Relaxed structures: amorphous SiO2/HfO2 with an oxide layer of 50% Al and 50% Mo

Each slab has the added oxide between SiO2 below and HfO2 above. Learned potentials melted, quenched and relaxed it. DFT then relaxed only its middle, for up to 12 steps.

A slab (Al4Hf24Mo4O114Si24), relaxed in r2SCAN:
170
Lattice="10.5 0 0 0 10.5 0 0 0 30" pbc="T T F"
O 3.696 0.195 5.39
O 1.957 2.213 5.428
O 0.95 10.071 5.477
O 6.264 9.827 5.591
O 7.103 7.134 5.764
O 8.821 9.131 5.773
Si 2.177 0.62 5.851
O 6.562 4.452 5.858
O 1.336 4.87 5.944
O 9.173 5.46 5.854
O 0.394 7.495 6.105
Si 5.102 0.3 6.247
O 3.919 3.954 6.203
Si 7.304 8.705 6.218
Si 2.313 3.588 6.294
Si 7.601 5.665 6.301
Si 10.387 9.056 6.261
O 5.554 1.892 6.367
Si 0.138 5.901 6.455
Si 5.445 3.518 6.661
O 2.238 0.575 7.459
O 4.855 10.169 7.731
O 2.057 3.175 7.842
O 6.982 8.707 7.832
O 10.259 9.547 7.804
O 7.612 5.646 7.923
O 0.058 5.784 8.069
O 5.776 3.847 8.251
Si 1.889 1.726 8.526
O 4.657 7.613 8.636
Si 5.565 8.991 8.597
O 0.335 1.472 8.923
Si 6.919 4.729 9.055
O 2.039 7.105 9.109
Si 10.296 10.442 9.133
Si 0.821 6.079 9.464
O 3.041 1.507 9.592
O 7.985 3.674 9.702
Si 3.555 7.091 9.712
O 8.88 10.476 9.925
O 5.78 9.513 10.107
O 1.442 4.763 10.219
O 3.845 5.569 10.156
O 0.914 9.851 10.194
O 6.406 5.677 10.25
O 10.291 6.715 10.572
Si 3.369 1.748 11.133
Si 2.814 4.746 11.11
O 3.569 7.981 11.056
Si 8.368 3.482 11.271
O 4.868 1.182 11.384
O 3.446 3.307 11.409
Si 8.701 0.398 11.494
Si 5.695 10.287 11.522
O 8.727 1.989 11.637
O 9.636 4.407 11.666
Si 1.103 10.31 11.745
O 2.053 1.142 11.902
Si 6.704 5.592 11.853
Si 9.6 6.011 11.864
O 7.243 10.419 12.03
O 8.062 6.493 12.05
O 7.114 4.033 12.152
O 10.057 10.425 12.306
Si 3.451 8.608 12.54
O 2.677 5.398 12.562
O 1.963 9.263 12.609
O 4.79 9.541 12.645
O 5.526 6.026 12.803
O 10.385 6.33 13.257
Al 3.957 6.049 13.501
O 3.526 7.673 13.823
Si 10.108 7.163 14.585
O 8.671 7.811 14.633
O 0.819 8.114 14.937
O 10.131 3.574 14.971
O 4.151 5.448 15.202
O 6.159 8.753 15.422
O 5.496 1.023 15.619
Al 7.535 7.759 15.892
O 3.344 9.647 15.874
O 10.071 6.118 16.034
Al 1.726 9.037 16.021
O 6.833 6.094 16.131
Mo 5.093 9.983 16.149
O 0.833 0.015 16.506
Mo 10.133 4.14 16.54
O 8.753 0.873 16.627
Mo 5.175 5.618 16.624
O 8.589 3.832 17.309
O 0.581 2.609 17.381
O 5.014 4.036 17.413
O 8.238 8.329 17.379
Mo 10.165 0.893 17.504
Al 0.464 6.69 17.503
O 1.427 8.122 17.505
O 1.087 5.032 17.61
O 4.66 6.973 17.61
O 5.426 9.86 17.92
O 10.198 9.947 18.911
O 9.536 1.827 19.123
O 10.151 7.133 19.089
O 3.098 2.227 19.233
O 3.168 4.729 19.235
O 6.619 4.818 19.236
O 2.949 9.907 19.215
O 6.517 2.205 19.297
Hf 1.495 3.637 19.343
Hf 8.438 8.499 19.278
Hf 4.652 8.584 19.378
Hf 4.855 3.547 19.485
O 10.032 4.352 19.505
O 2.984 7.42 19.465
O 6.563 7.745 19.457
Hf 8.189 3.525 19.57
Hf 1.384 8.686 19.593
O 8.117 10.188 20.447
Hf 3.033 0.847 20.677
O 4.938 10.173 20.688
Hf 9.995 0.8 20.793
Hf 6.509 0.92 20.812
Hf 3.132 6.008 20.847
Hf 6.577 6.154 20.788
Hf 10.063 5.915 20.856
O 1.164 2.201 21.007
O 1.394 4.915 20.991
O 4.885 4.908 21.041
O 1.208 10.185 21.009
O 8.244 4.914 21.12
O 8.458 7.428 21.143
O 4.756 2.195 21.233
O 4.785 7.45 21.24
O 8.297 2.191 21.275
O 1.166 7.46 21.254
O 3.025 1.063 22.897
O 6.53 1.064 22.897
O 10.029 1.063 22.898
O 3.033 6.314 22.897
O 6.535 6.314 22.893
O 10.03 6.312 22.896
O 3.034 3.591 23.097
O 6.536 3.592 23.094
O 10.033 3.591 23.095
O 3.033 8.842 23.091
O 6.532 8.841 23.088
O 10.033 8.841 23.091
Hf 1.282 2.479 23.383
Hf 4.785 2.481 23.381
Hf 8.283 2.479 23.383
Hf 1.283 7.73 23.378
Hf 4.782 7.73 23.377
Hf 8.282 7.729 23.376
Hf 3.034 5.065 24.483
Hf 6.536 5.069 24.481
Hf 10.033 5.065 24.483
Hf 3.031 10.317 24.481
Hf 6.531 10.314 24.48
Hf 10.031 10.316 24.481
O 1.28 1.111 24.855
O 4.779 1.112 24.853
O 8.281 1.112 24.858
O 1.282 3.919 24.911
O 4.786 3.921 24.908
O 8.284 3.922 24.908
O 1.284 6.361 24.852
O 4.785 6.362 24.85
O 8.283 6.364 24.854
O 1.282 9.17 24.903
O 4.782 9.17 24.904
O 8.28 9.171 24.9

A slab (Al4Hf24Mo4O114Si24), relaxed in r2SCAN:
170
Lattice="10.5 0 0 0 10.5 0 0 0 30" pbc="T T F"
O 8.274 3.358 5.322
O 6.327 1.685 5.403
O 5.627 4.313 5.637
O 10.084 5.055 5.731
O 4.597 10.316 5.763
O 1.891 0.118 5.862
Si 6.782 3.162 5.894
O 0.167 2.249 6.036
Si 9.652 3.538 6.178
O 1.067 7.062 6.184
O 9.02 7.674 6.203
O 9.786 10.264 6.163
Si 5.993 0.391 6.331
O 7.184 9.766 6.266
O 3.271 8.268 6.403
O 3.303 5.57 6.479
Si 10.114 6.482 6.541
Si 3.222 9.884 6.484
Si 0.534 0.724 6.566
Si 8.67 9.215 6.694
Si 4.653 4.762 6.903
Si 2.508 6.942 6.896
O 6.888 3.154 7.522
O 4.352 3.371 7.74
O 9.363 3.619 7.761
O 5.704 0.952 7.855
O 5.41 5.811 7.869
O 3.261 10.345 8.036
O 9.987 6.098 8.133
O 0.81 0.624 8.195
Si 5.638 2.513 8.328
O 8.748 9.251 8.315
O 2.224 7.022 8.488
Si 9.175 4.836 8.8
O 6.569 7.898 8.813
Si 2.168 0.381 9.085
O 7.698 5.417 9.064
Si 6.348 6.304 9.069
Si 7.979 8.563 9.56
O 1.631 9.4 9.708
O 2.669 1.675 9.847
O 5.202 2.641 9.9
Si 2.259 7.926 9.882
O 9.906 4.698 10.212
O 9.012 7.535 10.303
Si 3.659 2.774 10.516
O 2.961 4.278 10.501
O 5.641 5.87 10.467
O 7.595 9.594 10.728
O 1.489 6.694 10.839
Al 10.093 6.295 10.859
O 3.503 8.288 10.904
Si 2.483 5.408 11.598
O 3.736 2.337 12.045
Si 5.426 5.605 12.043
O 3.843 6.022 12.241
Al 8.42 9.751 12.231
O 2.1 10.177 12.167
Si 3.347 9.176 12.303
O 9.962 10.449 12.351
O 9.54 6.143 12.527
O 4.725 10.021 12.514
O 5.461 4.142 12.728
O 1.424 4.947 12.683
O 6.716 6.362 12.722
Si 0.845 0.111 13.155
Si 4.486 2.971 13.333
Si 8.196 6.635 13.308
O 8.318 8.283 13.429
O 7.213 10.41 13.369
Si 5.635 0.258 13.617
O 3.093 8.278 13.636
O 1.164 1.551 13.73
O 5.496 1.81 13.837
Hf 0.286 5.358 14.279
O 0.854 9.464 14.334
O 3.42 3.288 14.455
O 8.626 5.911 14.709
Si 1.938 8.357 14.804
O 1.183 6.935 14.929
Al 1.919 2.507 14.964
Mo 7.172 9 14.988
O 8.914 2.159 15.064
O 5.559 9.947 15.059
O 0.794 3.832 15.289
O 6.685 7.364 15.328
O 2.333 1.181 16.182
O 2.6 8.886 16.21
O 8.194 9.5 16.196
O 6.131 4.808 16.269
O 3.484 5.678 16.296
Al 7.605 5.826 16.272
Mo 9.033 2.729 16.652
O 8.745 4.48 16.73
Mo 4.596 4.822 17.226
O 0.386 10.11 17.328
Mo 2.027 10.327 17.328
O 3.948 3.181 17.436
O 0.09 2.286 17.478
O 7.714 1.919 17.565
O 7.664 6.821 17.653
O 4.765 5.925 18.73
O 2.207 1.157 18.879
O 2.656 9.258 18.907
O 8.88 9.321 19.097
O 5.55 1.073 19.24
O 5.65 3.627 19.265
Hf 0.513 2.645 19.426
O 9.076 3.4 19.405
O 2.211 3.693 19.35
Hf 7.838 7.657 19.362
O 5.691 8.569 19.413
Hf 3.918 2.353 19.517
Hf 7.207 2.358 19.51
O 2.064 6.59 19.607
Hf 3.784 7.606 19.623
O 9.492 6.561 19.924
O 0.281 1.048 20.57
O 7.158 6.139 20.65
Hf 5.707 10.119 20.699
Hf 2.111 10.261 20.706
O 7.568 0.892 20.764
Hf 5.58 5.013 20.795
Hf 8.966 4.964 20.79
Hf 2.269 5.104 20.805
Hf 9.23 10.113 20.805
O 3.755 0.947 20.971
O 3.899 3.664 21.205
O 0.398 4.038 21.155
O 4.03 6.263 21.171
O 3.796 8.935 21.221
O 7.271 3.65 21.259
O 7.456 8.915 21.289
O 0.478 9.074 21.279
O 2.135 4.88 22.91
O 5.636 4.885 22.911
O 9.127 4.885 22.912
O 2.134 10.129 22.905
O 5.635 10.133 22.906
O 9.126 10.134 22.906
O 2.138 2.354 23.1
O 5.639 2.356 23.106
O 9.137 2.358 23.104
O 2.137 7.603 23.102
O 5.637 7.606 23.107
O 9.136 7.606 23.104
Hf 0.388 3.469 23.392
Hf 3.888 3.47 23.392
Hf 7.387 3.474 23.395
Hf 0.388 8.718 23.388
Hf 3.889 8.719 23.389
Hf 7.386 8.723 23.392
Hf 2.138 0.882 24.488
Hf 5.638 0.883 24.492
Hf 9.136 0.884 24.49
Hf 2.137 6.133 24.492
Hf 5.638 6.134 24.496
Hf 9.136 6.135 24.495
O 0.389 2.03 24.917
O 3.887 2.029 24.918
O 7.388 2.031 24.918
O 0.386 4.839 24.863
O 3.887 4.838 24.865
O 7.385 4.841 24.873
O 0.388 7.281 24.918
O 3.886 7.281 24.919
O 7.388 7.282 24.92
O 0.385 10.088 24.858
O 3.886 10.088 24.86
O 7.385 10.09 24.868

A slab (Al4Hf24Mo4O114Si24), relaxed in r2SCAN:
170
Lattice="10.5 0 0 0 10.5 0 0 0 30" pbc="T T F"
O 8.019 7.15 5.355
O 6.321 9.27 5.46
O 5.318 6.712 5.607
O 4.869 4.063 5.748
O 8.17 0.663 5.81
Si 6.573 7.713 5.933
O 5.598 1.404 5.982
O 0.346 6.641 6.002
Si 6.651 0.181 6.247
O 3.066 2.214 6.16
Si 4.449 5.534 6.348
O 2.818 5.676 6.254
O 0.367 1.914 6.399
Si 9.285 6.987 6.394
Si 4.62 2.615 6.48
O 8.524 3.012 6.58
Si 9.27 1.555 6.676
O 1.88 10.378 6.726
Si 1.857 1.486 6.957
Si 1.638 6.504 7.004
O 9.398 8.479 7.046
O 8.886 5.684 7.276
O 2.342 7.92 7.324
O 6.735 7.722 7.553
Si 8.494 4.187 7.692
O 6.513 10.289 7.845
O 4.791 5.529 7.943
O 9.37 0.597 7.999
Si 1.972 9.331 7.959
O 4.869 2.918 8.082
Si 9.541 9.507 8.302
O 7.057 4.287 8.393
O 2.27 1.735 8.545
O 1.124 5.967 8.471
O 9.59 3.572 8.72
Si 5.484 4.293 8.737
Si 6.81 8.898 8.663
O 0.569 9.319 8.795
O 3.149 9.835 8.951
O 8.323 9.053 9.295
Si 3.12 0.807 9.638
O 5.735 8.491 9.76
O 2.828 4.56 9.908
Si 1.554 5.537 9.941
O 4.661 0.986 10.213
Si 9.425 4.151 10.306
O 5.304 4.351 10.346
O 8.43 5.443 10.573
O 0.388 4.734 10.713
O 2.008 6.902 10.723
O 2.228 0.947 10.977
Si 3.88 4.364 11.127
O 8.876 3.01 11.284
Si 5.755 8.352 11.367
Si 5.389 0.746 11.685
O 6.648 1.736 11.795
O 6.871 7.26 11.764
O 9.575 7.404 11.838
O 4.23 8.052 11.825
Si 8.228 6.383 11.895
O 6.097 9.807 11.936
O 3.537 3.068 11.95
Si 3.037 7.008 11.99
O 3.728 5.572 12.191
Si 2.821 1.67 12.321
Si 7.956 2.399 12.499
O 0.333 9.848 12.691
O 4.158 0.822 12.78
Mo 0.254 8.119 13.031
O 1.993 7.442 13.184
O 8.992 1.451 13.293
O 1.567 1.878 13.262
O 8.337 5.681 13.316
Al 0.143 0.951 13.506
O 7.247 3.427 13.531
O 5.958 6.036 14.405
O 10.054 7.934 14.524
Mo 7.134 4.891 14.739
O 2.37 10.353 15.095
O 0.063 0.582 15.222
O 4.262 1.918 15.619
Si 3.769 0.407 15.745
O 8.043 10.094 15.703
O 4.932 9.824 15.793
Al 8.995 1.024 16.016
O 6.155 3.875 15.978
O 8.254 5.43 16.096
O 8.763 2.693 16.278
O 0.958 8.695 16.686
Mo 1.183 10.338 16.677
Al 5.403 2.529 16.779
Hf 6.607 9.599 16.837
O 2.957 0.502 17.245
O 6.474 1.187 17.251
Al 8.455 4.061 17.252
O 3.278 6.842 17.375
O 6.26 7.689 17.418
O 10.053 0.557 17.455
O 7.153 4.392 18.492
O 4.769 2.574 18.573
O 9.563 4.513 18.592
O 1.651 5.093 18.835
Hf 6.616 6.372 18.767
O 7.771 9.895 18.752
Mo 2.984 6.381 18.95
O 1.402 10.291 18.886
O 1.479 2.329 18.976
O 8.476 7.15 19.024
O 1.325 7.525 19.009
O 4.894 10.393 19.025
O 8.439 2.06 19.147
O 4.704 5.547 19.066
Hf 3.193 1.183 19.242
Hf 6.633 1.151 19.275
Hf 10.246 6.311 19.299
Hf 10.281 1.271 19.373
O 3.365 7.852 20.167
Hf 8.342 3.779 20.336
O 6.398 7.809 20.318
Hf 4.943 3.927 20.409
Hf 8.24 8.816 20.384
Hf 1.323 8.986 20.437
Hf 1.496 3.756 20.485
Hf 4.908 9.113 20.537
O 3.288 2.648 20.685
O 6.516 2.641 20.665
O 10.098 7.922 20.707
O 10.203 2.742 20.782
O 10.12 10.387 20.823
O 3.086 5.177 20.927
O 6.706 5.169 20.883
O 10.204 5.228 20.939
O 3.076 10.372 20.897
O 6.657 10.343 20.964
O 1.387 4.007 22.567
O 4.882 4.009 22.569
O 8.392 4.011 22.569
O 1.382 9.258 22.561
O 4.892 9.259 22.562
O 8.387 9.261 22.562
O 1.391 1.286 22.75
O 4.885 1.287 22.755
O 8.388 1.286 22.755
O 1.388 6.533 22.759
O 4.887 6.535 22.757
O 8.385 6.535 22.757
Hf 3.137 0.169 23.04
Hf 6.637 0.17 23.043
Hf 10.139 0.167 23.042
Hf 6.636 5.419 23.049
Hf 3.137 5.416 23.052
Hf 10.136 5.416 23.052
Hf 1.39 2.751 24.148
Hf 4.886 2.752 24.15
Hf 8.39 2.752 24.148
Hf 1.387 8.002 24.146
Hf 4.888 8.004 24.146
Hf 8.387 8.006 24.146
O 3.133 4.042 24.525
O 6.637 4.045 24.52
O 10.142 4.045 24.526
O 3.135 9.293 24.508
O 6.639 9.298 24.518
O 10.136 9.296 24.517
O 3.137 1.599 24.575
O 6.637 1.605 24.571
O 10.141 1.602 24.568
O 3.139 6.853 24.578
O 6.636 6.856 24.575
O 10.135 6.855 24.574

A slab (Al4Hf24Mo4O114Si24), relaxed in r2SCAN:
170
Lattice="10.5 0 0 0 10.5 0 0 0 30" pbc="T T F"
O 5.676 0.878 5.308
O 5.989 3.707 5.44
O 4.788 8.552 5.523
O 7.83 5.786 5.715
O 5.156 6.067 6.07
Si 5.198 10.013 6.127
Si 5.959 2.256 6.19
Si 6.423 5.077 6.216
O -0.001 6.681 6.162
O 2.629 6.923 6.202
Si 4.192 7.309 6.429
O 2.158 2.069 6.584
O 1.403 4.589 6.579
Si 8.938 6.659 6.57
O 8.448 8.192 6.563
O 8.978 0.225 6.798
O 7.445 2.252 6.813
O 3.774 10.405 6.796
Si 1.363 6.176 6.902
O 10.113 2.678 7.106
O 6.44 9.789 7.148
O 4.737 2.256 7.29
Si 1.163 3.161 7.266
Si 3.377 1.341 7.38
Si 8.837 1.728 7.41
Si 8.029 9.513 7.356
O 6.666 4.734 7.81
O 4.245 7.67 8.027
O 8.926 6.031 8.08
O 1.363 6.406 8.53
O 6.693 7.176 8.651
O 1.645 3.34 8.821
Si 7.486 5.762 8.764
O 2.813 1.052 8.877
O 8.643 1.626 9.018
O 8.263 9.516 8.966
Si 5.213 7.354 9.268
Si 8.714 0.254 9.913
Si 2.464 2.364 9.861
Si 0.691 6.226 10.068
O 5.003 8.694 10.144
O 7.548 5.084 10.208
O 5.139 6.119 10.335
O 3.75 3.257 10.401
O 10.155 0.012 10.529
O 9.865 7.16 10.464
O 0.178 4.748 10.653
O 7.445 0.324 10.933
O 1.895 6.716 11.05
O 2.643 9.698 11.147
O 1.705 1.817 11.164
Si 6.47 5.758 11.223
Al 1.175 0.137 11.388
Si 4.104 9.145 11.422
O 5.846 2.382 11.656
Si 4.428 3.685 11.821
O 7.367 6.948 11.844
Si 6.29 0.81 11.904
Si 9.024 7.128 11.878
Si 9.989 4.399 12.117
O 5.074 10.289 12.128
O 5.885 4.601 12.204
O 8.663 3.505 12.262
O 3.416 5.013 12.319
Si 2.886 6.558 12.32
O 3.996 7.751 12.314
O 9.621 5.879 12.735
O 9.181 8.52 12.658
Al 7.074 3.133 12.884
O 0.678 10.256 13.035
O 3.862 2.755 13.07
O 0.655 3.687 13.067
O 7.153 1.226 13.271
O 2.086 6.837 13.741
Si 10.096 9.339 13.7
Mo 2.223 3.071 13.848
O 6.61 3.554 14.515
Al 7.514 0.385 14.745
O 2.119 1.522 14.715
O 9.081 10.12 14.765
O 0.139 8.293 14.851
O 6.194 9.685 14.916
O 2.498 4.161 15.077
Mo 2.048 7.617 15.451
O 2.76 9.204 15.503
Si 6.647 3 16.004
O 7.167 1.464 16.078
O 3.105 6.594 16.272
O 9.003 6.83 16.503
Hf 2.303 0.717 16.625
Hf 9.667 8.993 16.612
O 4.514 0.407 16.7
O 7.909 3.915 16.727
Mo 5.824 9.683 16.674
O 0.621 10.311 16.816
O 5.283 3.144 16.896
O 6.382 6.184 16.937
O 1.126 2.351 16.966
O 7.706 9.437 16.961
O 0.938 7.707 17.105
O 4.972 8.202 17.101
Mo 7.934 5.684 17.274
O 2.99 1.702 18.55
Hf 4.555 3.177 18.732
O 2.819 9.629 18.673
O 5.931 9.813 18.733
Hf 1.172 2.88 18.761
O 2.718 4.205 18.757
O 9.916 9.184 18.81
O 9.727 3.643 19.037
Hf 1.271 8.289 19.021
O 6.519 3.699 19.112
O 4.67 5.848 19.098
O 8.216 5.899 19.103
Hf 4.77 8.044 19.187
Al 8.098 3.075 19.515
O 0.69 6.481 19.724
O 8.139 1.376 19.866
O 0.911 1.303 20.017
O 2.969 7.436 19.954
O 4.851 1.579 20.132
Hf 2.978 0.394 20.199
O 6.279 7.393 20.236
Hf 2.865 5.484 20.3
Hf 6.271 5.453 20.335
Hf 9.777 10.476 20.331
Hf 6.395 0.216 20.381
Hf 9.898 5.213 20.391
O 1.066 9.41 20.841
O 4.544 9.537 20.841
O 1.116 4.207 20.853
O 8.086 4.199 20.949
O 4.514 4.279 20.89
O 8.06 9.563 20.934
O 2.818 0.184 22.508
O 6.318 0.188 22.509
O 9.811 0.189 22.509
O 2.819 5.434 22.507
O 6.317 5.437 22.507
O 9.81 5.438 22.508
O 2.823 2.908 22.699
O 6.323 2.911 22.705
O 9.822 2.913 22.705
O 2.824 8.159 22.7
O 6.324 8.162 22.705
O 9.821 8.163 22.705
Hf 1.073 4.025 22.991
Hf 4.573 4.026 22.992
Hf 8.071 4.028 22.994
Hf 1.073 9.275 22.992
Hf 4.574 9.276 22.993
Hf 8.072 9.278 22.996
Hf 2.823 1.439 24.091
Hf 6.323 1.44 24.094
Hf 9.822 1.442 24.094
Hf 2.823 6.688 24.09
Hf 6.323 6.689 24.093
Hf 9.822 6.692 24.093
O 1.069 0.146 24.461
O 4.573 0.146 24.464
O 8.068 0.149 24.469
O 1.075 2.587 24.518
O 4.571 2.587 24.519
O 8.074 2.591 24.52
O 1.069 5.396 24.459
O 4.572 5.395 24.463
O 8.068 5.398 24.466
O 1.075 7.837 24.517
O 4.572 7.837 24.519
O 8.074 7.84 24.521

A slab (Al4Hf24Mo4O114Si24), relaxed in r2SCAN:
170
Lattice="10.5 0 0 0 10.5 0 0 0 30" pbc="T T F"
O 1.223 1.496 5.514
O 0.797 4.043 5.507
O 8.543 4.627 5.483
O 10.306 6.548 5.505
O 5.775 4.204 5.744
O 3.434 2.932 5.798
O 0.224 9.252 5.843
Si 10.056 5 5.987
Si 1.808 2.898 6.123
Si 1.114 0.074 6.295
Si 7.151 4.893 6.307
O 6.842 6.506 6.339
O 2.092 7.518 6.335
O 2.669 10.062 6.348
Si 0.482 7.724 6.387
O 4.549 8.046 6.645
Si 4.738 3.371 6.701
Si 3.081 8.616 6.983
Si 5.918 7.465 7.276
O 5.706 2.26 7.471
O 10.038 4.964 7.618
O 0.391 0.531 7.663
O 8.363 1.619 7.848
O 1.788 3.089 7.76
O 7.397 4.171 7.754
O 6.677 8.809 7.758
O 4.088 4.281 7.897
O 0.072 7.45 7.963
Si 7.131 2.637 8.238
Si 9.507 0.617 8.471
O 2.691 8.867 8.548
Si 2.647 4.184 8.633
O 1.87 5.605 8.622
Si 0.286 5.98 8.643
O 5.611 6.534 8.568
O 8.942 9.605 8.575
Si 7.537 9.067 9.103
O 4.64 0.237 9.296
O 6.636 2.262 9.736
Si 3.261 9.95 9.712
O 9.78 1.159 9.943
O 7.57 7.701 9.944
O 3.034 3.41 10.019
Si 6.385 6.577 9.994
O 2.295 0.714 10.115
O 9.98 5.773 10.076
O 6.98 10.211 10.093
Si 5.878 0.881 10.176
O 7.254 5.274 10.389
Si 2.389 2.175 10.876
O 8.966 3.463 10.989
Si 8.769 5.065 10.954
O 5.179 6.96 10.974
O 3.528 9.035 11.031
Si 9.956 2.203 11.124
O 0.93 2.792 11.127
O 5.38 1.188 11.662
Si 4.61 8.177 11.878
O 3.072 1.983 12.33
O 9.82 1.346 12.477
O 8.716 5.569 12.522
O 5.824 9.023 12.459
Si 4.554 1.748 12.943
O 3.907 7.442 13.175
O 6.285 6.353 13.334
O 7.399 0.795 13.389
O 5.14 3.055 13.603
Si 8.915 0.986 13.716
Al 6.209 10.104 13.725
Si 7.719 5.756 13.788
O 4.711 0.522 14.07
Si 4.907 6.627 14.132
O 2.338 10.015 14.359
O 9.444 10.044 14.372
O 4.218 5.2 14.629
O 7.315 4.495 14.7
O 8.444 6.946 14.711
O 9.152 2.182 14.815
Al 5.659 3.831 15.048
O 6.952 9.201 15.101
Mo 8.991 8.578 15.359
O 2.965 1.894 15.644
O 5.21 7.193 15.619
Mo 3.145 0.208 15.667
O 0.147 8.073 15.728
O 6.458 2.408 15.919
O 2.681 7.052 15.988
Mo 8.169 2.658 16.295
Al 5.882 8.591 16.388
Mo 3.505 5.522 16.461
O 4.687 9.891 16.631
O 2.14 4.505 16.727
O 5.103 4.474 16.741
O 8.791 4.187 16.934
O 8.601 8.923 17.026
O 1.856 10.084 16.966
O 8.62 1.308 17.294
Hf 1.519 8.064 17.306
O 6.18 8.285 18.096
O 3.683 6.016 18.293
O 0.773 6.514 18.442
O 6.983 3.207 18.561
O 3.079 8.618 18.618
O 3.403 0.721 18.701
O 0.185 0.945 18.67
O 7.013 5.789 18.706
O 0.334 9.03 18.749
O 6.909 0.253 18.827
O 3.525 3.523 18.791
Hf 8.989 10.177 18.76
O 0.007 3.775 18.853
Hf 5.346 4.479 18.938
Hf 5.003 9.874 18.876
Al 1.726 10.417 18.88
Hf 8.608 4.49 19.036
Hf 1.801 4.587 18.985
O 8.613 8.409 19.863
Hf 6.849 7.324 19.966
Hf 6.951 1.831 20.16
Hf 3.508 2.038 20.227
Hf 3.38 7.328 20.233
Hf 0.041 7.439 20.189
Hf 0.035 2.145 20.252
O 5.34 3.103 20.446
O 5.142 8.453 20.364
O 8.651 3.081 20.454
O 1.776 3.155 20.493
O 5.185 5.866 20.52
O 8.963 5.898 20.5
O 1.756 0.605 20.606
O 5.175 0.605 20.608
O 8.838 0.597 20.564
O 1.913 5.774 20.593
O 1.731 8.28 20.772
O 0.009 1.723 22.274
O 3.516 1.719 22.269
O 7.021 1.72 22.27
O 0.019 6.975 22.283
O 3.525 6.974 22.275
O 7.02 6.973 22.278
O 0.016 4.449 22.473
O 3.52 4.446 22.46
O 7.019 4.445 22.469
O 0.014 9.695 22.475
O 3.515 9.694 22.468
O 7.019 9.692 22.471
Hf 1.765 0.312 22.758
Hf 5.268 0.308 22.752
Hf 8.765 0.312 22.759
Hf 1.77 5.565 22.759
Hf 5.269 5.563 22.757
Hf 8.767 5.564 22.765
Hf 0.015 2.977 23.859
Hf 3.517 2.977 23.851
Hf 7.016 2.972 23.856
Hf 0.017 8.228 23.869
Hf 3.518 8.226 23.862
Hf 7.017 8.225 23.865
O 1.765 1.684 24.226
O 5.268 1.681 24.221
O 8.763 1.681 24.232
O 1.776 6.933 24.233
O 5.268 6.93 24.235
O 8.766 6.932 24.241
O 1.77 4.125 24.281
O 5.264 4.122 24.282
O 8.765 4.124 24.289
O 1.766 9.376 24.289
O 5.267 9.374 24.285
O 8.765 9.376 24.293
